Relaxed structures from a DFT study of gaseous Me2CO; name: acetone

They can include metastable forms and fragments. An ion may have rearranged or come apart. Learned potentials proposed many of the starting structures.

The neutral form of the molecule with SMILES CC(C)=O (3 C, 6 H and 1 O atoms, singlet), relaxed in ωB97X-D3(BJ):
10
pbc="F F F"
C 1.266 0.255 -0.102
C 0.059 -0.611 0.189
C -1.294 0.041 0.01
O 0.171 -1.76 0.547
H 1.21 0.648 -1.121
H 1.276 1.115 0.574
H 2.179 -0.324 0.023
H -1.367 0.934 0.636
H -2.084 -0.662 0.272
H -1.416 0.365 -1.028

The cation of the molecule with SMILES CC(C)=O (3 C, 6 H and 1 O atoms, charge +1, doublet), relaxed in ωB97X-D3(BJ):
10
pbc="F F F"
C 1.305 0.257 -0.078
C 0.05 -0.557 0.177
C -1.331 0.039 -0.016
O 0.153 -1.701 0.541
H 1.169 0.764 -1.036
H 1.341 0.999 0.726
H 2.192 -0.372 -0.068
H -1.33 1.016 0.472
H -2.103 -0.617 0.379
H -1.445 0.172 -1.097
